Relaxed structures: Cmcm VB(010) on P4/mmm TiAlN2(001) [rock salt (100)]

5 cells of VB(010) on 5 of TiAlN2(001), with [20-1] along [120]; the film is strained by −1.1% and −3.5% in the plane and +0.8% along its normal. The learned potential PET-MAD placed the film on the substrate, for up to three pairs of terminations. DFT then relaxed up to 6 Å on each side of the interface, with the rest of the substrate held and the rest of the film rigid, and the same atoms of each slab alone.

The interface (15 Al, 30 B, 30 N, 15 Ti and 30 V atoms), relaxed in r2SCAN+rVV10:
120
Lattice="2.9234 5.8468 0 -5.8468 2.9234 0 0 0 38.4" pbc="T T F"
N -1.466 1.462 7.697
N -4.39 4.386 7.697
N -1.466 4.386 7.697
N 1.457 4.385 7.697
N -1.466 7.309 7.697
Al 0 0.003 7.784
Al -2.924 2.926 7.784
Al 0 2.926 7.784
Al -2.924 5.849 7.784
Al 0 5.849 7.784
N -0.001 0 9.861
Ti -1.462 1.462 9.855
N -2.924 2.923 9.861
N -0.001 2.923 9.861
Ti -4.386 4.385 9.855
Ti -1.462 4.385 9.855
Ti 1.461 4.385 9.855
N -2.924 5.846 9.861
N -0.001 5.846 9.861
Ti -1.462 7.308 9.855
Al 0 0 11.939
N -1.462 1.462 11.939
Al -2.923 2.923 11.939
Al 0 2.923 11.939
N -4.385 4.385 11.939
N -1.462 4.385 11.939
N 1.462 4.385 11.939
Al -2.923 5.847 11.939
Al 0 5.847 11.939
N -1.462 7.308 11.939
N -0.001 0.006 14.04
Ti -1.49 1.467 14.025
N -2.923 2.926 14.014
N -0.002 2.919 13.996
Ti -4.359 4.378 14.04
Ti -1.472 4.405 14.041
Ti 1.465 4.388 14.03
N 0.008 5.84 14.012
N -2.927 5.853 14.015
Ti -1.451 7.294 14.052
Al -0.006 2.921 16.046
Al -0.028 0.035 16.133
N -1.451 1.51 16.122
N 1.423 4.345 16.122
N -4.385 4.439 16.118
N -1.444 4.35 16.133
N -1.432 7.278 16.097
Al -2.904 2.903 16.206
Al 0.046 5.838 16.221
Al -2.952 5.878 16.196
N -5.84 2.93 17.982
N -2.952 2.914 18.236
N 0.038 5.847 18.174
N -2.926 5.876 18.232
Ti -4.354 4.343 18.344
Ti -1.494 4.464 18.316
Ti -1.507 7.353 18.273
Ti -1.449 1.491 18.509
Ti 1.404 4.318 18.486
N -0.053 2.91 18.712
V -2.802 6.347 20.443
V -3.443 2.387 20.481
V 1.166 5.814 20.54
V 0.581 1.796 20.58
V -0.981 3.931 20.606
B -1.45 1.97 21.233
B -3.134 4.358 21.212
B -2.584 8.443 21.203
B 1.017 3.792 21.262
B -0.818 6.097 21.25
B -0.532 0.82 22.214
B -2.291 3.174 22.204
B 0.081 4.94 22.235
B -3.986 5.527 22.188
B -1.689 7.283 22.176
V -0.219 2.877 22.911
V -4.323 3.48 22.911
V 2.134 4.641 22.923
V -1.971 5.221 22.914
V 0.348 6.981 22.92
V -0.516 0.838 24.567
V -2.271 3.177 24.564
V 0.072 4.93 24.57
V -4.021 5.515 24.564
V -1.683 7.271 24.564
B -0.222 2.885 25.259
B -4.315 3.47 25.259
B 2.117 4.639 25.259
B -1.976 5.224 25.259
B 0.363 6.978 25.259
B 0.655 1.716 26.257
B -3.438 2.3 26.257
B -1.099 4.054 26.257
B 1.24 5.808 26.257
B -2.853 6.393 26.257
V -1.392 2.008 26.949
V 0.947 3.762 26.949
V -3.146 4.347 26.949
V -0.807 6.101 26.949
V -2.561 8.44 26.949
V 0.656 1.716 28.574
V -3.436 2.3 28.574
V -1.098 4.054 28.574
V 1.241 5.808 28.574
V -2.852 6.393 28.574
B -1.391 2.008 29.288
B 0.948 3.762 29.288
B -3.145 4.346 29.288
B -0.806 6.1 29.288
B -2.56 8.439 29.288
B -0.513 0.837 30.28
B -2.267 3.176 30.28
B 0.072 4.93 30.28
B -4.021 5.514 30.28
B -1.682 7.268 30.28
V -0.221 2.885 30.9
V -4.313 3.47 30.9
V 2.118 4.639 30.9
V -1.975 5.224 30.9
V 0.364 6.978 30.9

The strained slab of Cmcm VB(010) alone (30 B and 30 V atoms), relaxed in r2SCAN+rVV10:
60
Lattice="2.9234 5.8468 0 -5.8468 2.9234 0 0 0 24" pbc="T T F"
V 0.814 1.756 6.803
V -3.279 2.341 6.803
V -0.941 4.095 6.803
V 1.398 5.849 6.803
V -2.694 6.433 6.803
B -1.233 2.048 7.469
B 1.106 3.802 7.468
B -2.987 4.387 7.469
B -0.648 6.141 7.468
B -2.402 8.48 7.468
B -0.356 0.879 8.444
B -2.11 3.218 8.444
B 0.229 4.971 8.444
B -3.864 5.556 8.444
B -1.525 7.31 8.443
V -0.063 2.925 9.156
V -4.156 3.51 9.156
V 2.275 4.679 9.156
V -1.818 5.264 9.157
V 0.521 7.018 9.157
V -0.356 0.879 10.811
V -2.11 3.218 10.811
V 0.229 4.972 10.811
V -3.864 5.556 10.811
V -1.525 7.31 10.811
B -0.064 2.925 11.502
B -4.156 3.51 11.502
B 2.275 4.679 11.502
B -1.818 5.264 11.502
B 0.521 7.018 11.502
B 0.814 1.756 12.5
B -3.279 2.341 12.5
B -0.941 4.095 12.5
B 1.398 5.849 12.5
B -2.695 6.433 12.5
V -1.233 2.049 13.192
V 1.106 3.803 13.192
V -2.987 4.387 13.192
V -0.648 6.141 13.192
V -2.402 8.48 13.192
V 0.815 1.756 14.817
V -3.278 2.341 14.817
V -0.939 4.095 14.817
V 1.4 5.849 14.817
V -2.693 6.433 14.817
B -1.232 2.048 15.531
B 1.107 3.802 15.531
B -2.986 4.387 15.531
B -0.647 6.141 15.531
B -2.401 8.479 15.531
B -0.354 0.877 16.523
B -2.108 3.216 16.523
B 0.231 4.97 16.523
B -3.862 5.555 16.523
B -1.523 7.309 16.523
V -0.062 2.926 17.143
V -4.155 3.51 17.143
V 2.277 4.68 17.143
V -1.816 5.264 17.143
V 0.523 7.018 17.143

The interface (15 Al, 30 B, 30 N, 15 Ti and 30 V atoms), relaxed in r2SCAN+rVV10:
120
Lattice="2.9234 5.8468 0 -5.8468 2.9234 0 0 0 38.4" pbc="T T F"
N -1.466 1.462 7.499
N -4.39 4.386 7.499
N -1.466 4.386 7.499
N 1.457 4.385 7.499
N -1.466 7.309 7.499
Al 0 0.003 7.586
Al -2.924 2.926 7.586
Al 0 2.926 7.586
Al -2.924 5.849 7.586
Al 0 5.849 7.586
N -0.001 0 9.664
Ti -1.462 1.462 9.658
N -2.924 2.923 9.664
N -0.001 2.923 9.664
Ti -4.386 4.385 9.658
Ti -1.462 4.385 9.658
Ti 1.461 4.385 9.658
N -2.924 5.846 9.664
N -0.001 5.846 9.664
Ti -1.462 7.308 9.658
Al 0 0 11.742
N -1.462 1.462 11.742
Al -2.923 2.923 11.742
Al 0 2.923 11.742
N -4.385 4.385 11.742
N -1.462 4.385 11.742
N 1.462 4.385 11.742
Al -2.923 5.847 11.742
Al 0 5.847 11.742
N -1.462 7.308 11.742
N -5.844 2.923 13.797
N -2.923 2.924 13.802
N -0.001 2.924 13.811
N -2.926 5.848 13.802
N -0.002 5.844 13.792
Ti -1.468 1.454 13.858
Ti -4.386 4.381 13.861
Ti -1.462 4.39 13.862
Ti 1.465 4.392 13.861
Ti -1.461 7.307 13.862
N -1.471 1.448 15.855
N -4.374 4.384 15.899
N -1.467 4.405 15.903
N 1.468 4.383 15.904
N -1.469 7.301 15.912
Al -0.014 0.012 16.032
Al -2.916 2.911 16.011
Al -0.012 2.907 15.99
Al -2.93 5.852 16.012
Al 0.016 5.853 16.033
N -2.917 2.931 17.922
N -0.011 2.907 17.87
N -0.011 5.841 17.979
N -2.924 5.855 17.965
N -2.923 8.766 17.953
Ti -1.475 4.32 18.239
Ti -4.448 4.42 18.291
Ti 1.466 4.442 18.319
Ti -1.399 7.302 18.267
Ti -1.465 1.452 18.569
B -2.876 5.88 19.533
B -3.353 1.8 20.35
B -1.056 3.52 20.348
B -5.206 4.188 20.389
B 1.303 5.391 20.375
V -0.745 5.608 20.627
V -3.104 3.855 20.744
V -2.519 7.976 20.707
V 1.009 3.29 20.816
V -1.349 1.541 21.047
V -2.813 5.909 22.428
V -3.405 1.815 22.518
V -1.062 3.582 22.521
V -5.146 4.158 22.535
V 1.277 5.329 22.524
B -1.354 1.528 23.237
B 0.994 3.288 23.165
B -3.104 3.869 23.161
B -0.773 5.616 23.155
B -2.524 7.953 23.157
B -0.471 0.348 24.214
B -2.235 2.706 24.21
B 0.108 4.454 24.2
B -3.969 5.045 24.182
B -1.656 6.78 24.177
V -0.176 2.408 24.896
V -4.275 2.988 24.898
V -1.938 4.745 24.892
V 0.393 6.495 24.898
V -3.689 7.082 24.89
V -0.475 0.36 26.521
V -2.229 2.699 26.521
V 0.11 4.452 26.521
V -3.983 5.037 26.521
V -1.644 6.791 26.521
B -0.182 2.406 27.215
B -4.275 2.99 27.215
B -1.936 4.744 27.215
B 0.403 6.498 27.215
B -3.69 7.083 27.215
B -3.397 1.82 28.235
B -1.059 3.574 28.235
B -5.151 4.159 28.235
B 1.28 5.328 28.235
B -2.813 5.913 28.235
V -1.351 1.527 28.887
V 0.987 3.281 28.887
V -3.105 3.866 28.887
V -0.767 5.62 28.887
V -2.521 7.959 28.887
V -3.396 1.822 30.627
V -1.058 3.576 30.627
V -5.15 4.161 30.627
V 1.281 5.33 30.627
V -2.812 5.915 30.627
B -1.349 1.528 31.017
B 0.989 3.282 31.017
B -3.104 3.867 31.017
B -0.765 5.621 31.017
B -2.519 7.96 31.017

The strained slab of Cmcm VB(010) alone (30 B and 30 V atoms), relaxed in r2SCAN+rVV10:
60
Lattice="2.9234 5.8468 0 -5.8468 2.9234 0 0 0 24" pbc="T T F"
B -3.387 1.911 6.622
B -1.048 3.665 6.622
B -5.141 4.25 6.622
B 1.29 5.419 6.622
B -2.803 6.004 6.622
V -1.341 1.619 7.079
V 0.998 3.373 7.079
V -3.095 3.958 7.08
V -0.756 5.712 7.08
V -2.51 8.05 7.08
V -3.388 1.911 8.812
V -1.049 3.665 8.812
V -5.142 4.249 8.812
V 1.29 5.419 8.812
V -2.803 6.003 8.812
B -1.341 1.618 9.458
B 0.997 3.372 9.458
B -3.096 3.957 9.458
B -0.757 5.711 9.458
B -2.511 8.05 9.458
B -0.464 0.449 10.49
B -2.218 2.788 10.49
B 0.12 4.542 10.49
B -3.973 5.127 10.49
B -1.634 6.88 10.49
V -0.172 2.495 11.186
V -4.265 3.08 11.186
V -1.926 4.834 11.186
V 0.413 6.588 11.187
V -3.68 7.173 11.186
V -0.465 0.449 12.814
V -2.219 2.788 12.814
V 0.12 4.542 12.814
V -3.973 5.127 12.814
V -1.634 6.881 12.814
B -0.172 2.495 13.509
B -4.265 3.08 13.509
B -1.926 4.834 13.509
B 0.413 6.588 13.509
B -3.68 7.173 13.509
B -3.387 1.91 14.529
B -1.049 3.664 14.529
B -5.141 4.248 14.529
B 1.29 5.418 14.529
B -2.803 6.002 14.529
V -1.341 1.617 15.18
V 0.997 3.371 15.18
V -3.095 3.956 15.18
V -0.757 5.709 15.18
V -2.511 8.048 15.18
V -3.386 1.912 16.92
V -1.047 3.666 16.92
V -5.14 4.25 16.92
V 1.291 5.42 16.92
V -2.801 6.004 16.92
B -1.339 1.618 17.31
B 0.999 3.372 17.31
B -3.093 3.956 17.31
B -0.755 5.71 17.31
B -2.509 8.049 17.31

The interface (15 Al, 30 B, 30 N, 15 Ti and 30 V atoms), relaxed in r2SCAN+rVV10:
120
Lattice="2.9234 5.8468 0 -5.8468 2.9234 0 0 0 36" pbc="T T F"
Ti -1.467 1.46 6.605
N -2.929 2.923 6.556
N -0.005 2.923 6.556
Ti -4.39 4.384 6.605
Ti -1.467 4.384 6.605
Ti 1.457 4.384 6.605
N -2.929 5.846 6.556
N -0.005 5.846 6.556
N 2.918 5.846 6.556
Ti -1.467 7.307 6.605
Al 0 0 8.613
N -1.463 1.462 8.613
Al -2.923 2.924 8.613
Al 0 2.923 8.613
N -4.386 4.385 8.613
N -1.463 4.385 8.613
N 1.461 4.385 8.613
Al -2.923 5.847 8.613
Al 0 5.847 8.613
N -1.463 7.309 8.613
N 0 0 10.692
Ti -1.462 1.462 10.692
N -2.923 2.923 10.692
N 0 2.923 10.692
Ti -4.385 4.385 10.692
Ti -1.462 4.385 10.692
Ti 1.462 4.385 10.692
N -2.923 5.847 10.692
N 0 5.847 10.692
Ti -1.462 7.308 10.692
Al -0.005 0.006 12.798
N -1.461 1.463 12.783
Al -2.92 2.93 12.805
Al -0.001 2.926 12.789
N -4.382 4.39 12.785
N -1.462 4.39 12.785
N 1.461 4.389 12.787
Al -2.922 5.841 12.805
Al 0.005 5.853 12.807
N -1.462 7.308 12.775
N 0.008 2.937 14.822
N -2.927 8.756 14.844
Ti -1.42 1.473 14.942
N -2.938 2.929 14.85
Ti -4.408 4.418 14.925
Ti -1.448 4.356 14.923
Ti 1.443 4.383 14.902
N -2.909 5.853 14.874
N -0.001 5.864 14.878
Ti -1.469 7.333 14.874
N -1.292 1.416 16.934
Al -3.075 3.016 16.934
Al -2.737 5.774 16.906
Al 0.059 6.034 16.926
N -1.455 7.348 16.904
Al -0.009 2.964 16.984
N -1.515 4.248 16.974
N -4.391 4.536 16.999
Al 2.835 5.681 16.973
N 1.341 4.404 17.09
V -0.18 1.201 19.043
V -1.321 7.532 19.009
V -1.912 3.558 19.093
V -3.801 5.833 19.073
V 0.496 5.143 19.162
B -2.22 1.437 19.802
B 0.07 3.186 19.838
B -3.984 3.764 19.826
B -1.627 5.543 19.799
B -3.34 7.88 19.817
B 0.985 2.016 20.788
B -3.095 2.604 20.754
B -0.774 4.37 20.794
B 1.601 6.129 20.773
B -2.506 6.696 20.751
V -1.059 2.313 21.487
V -5.133 2.894 21.478
V 1.291 4.078 21.486
V -2.809 4.659 21.482
V -0.463 6.409 21.477
V 0.994 2.025 23.133
V -3.097 2.609 23.127
V -0.76 4.363 23.13
V 1.582 6.115 23.13
V -2.511 6.702 23.129
B -1.051 2.317 23.824
B -5.143 2.901 23.824
B 1.288 4.071 23.824
B -2.805 4.655 23.824
B -0.466 6.409 23.824
B -0.174 1.147 24.822
B -1.928 3.486 24.822
B 0.411 5.24 24.822
B -3.682 5.825 24.822
B -1.343 7.579 24.822
V -2.22 1.44 25.514
V 0.119 3.194 25.514
V -3.974 3.779 25.514
V 2.457 4.948 25.514
V -1.635 5.533 25.514
V -0.172 1.147 27.139
V -1.926 3.486 27.139
V 0.413 5.24 27.139
V -3.68 5.825 27.139
V -1.342 7.579 27.139
B -2.219 1.439 27.853
B 0.12 3.193 27.853
B -3.973 3.778 27.853
B 2.458 4.947 27.853
B -1.634 5.532 27.853
B 0.997 2.023 28.845
B -3.095 2.607 28.845
B -0.757 4.361 28.845
B 1.582 6.115 28.845
B -2.511 6.7 28.845
V -1.049 2.317 29.465
V -5.142 2.902 29.465
V 1.289 4.071 29.465
V -2.803 4.655 29.465
V -0.465 6.409 29.465
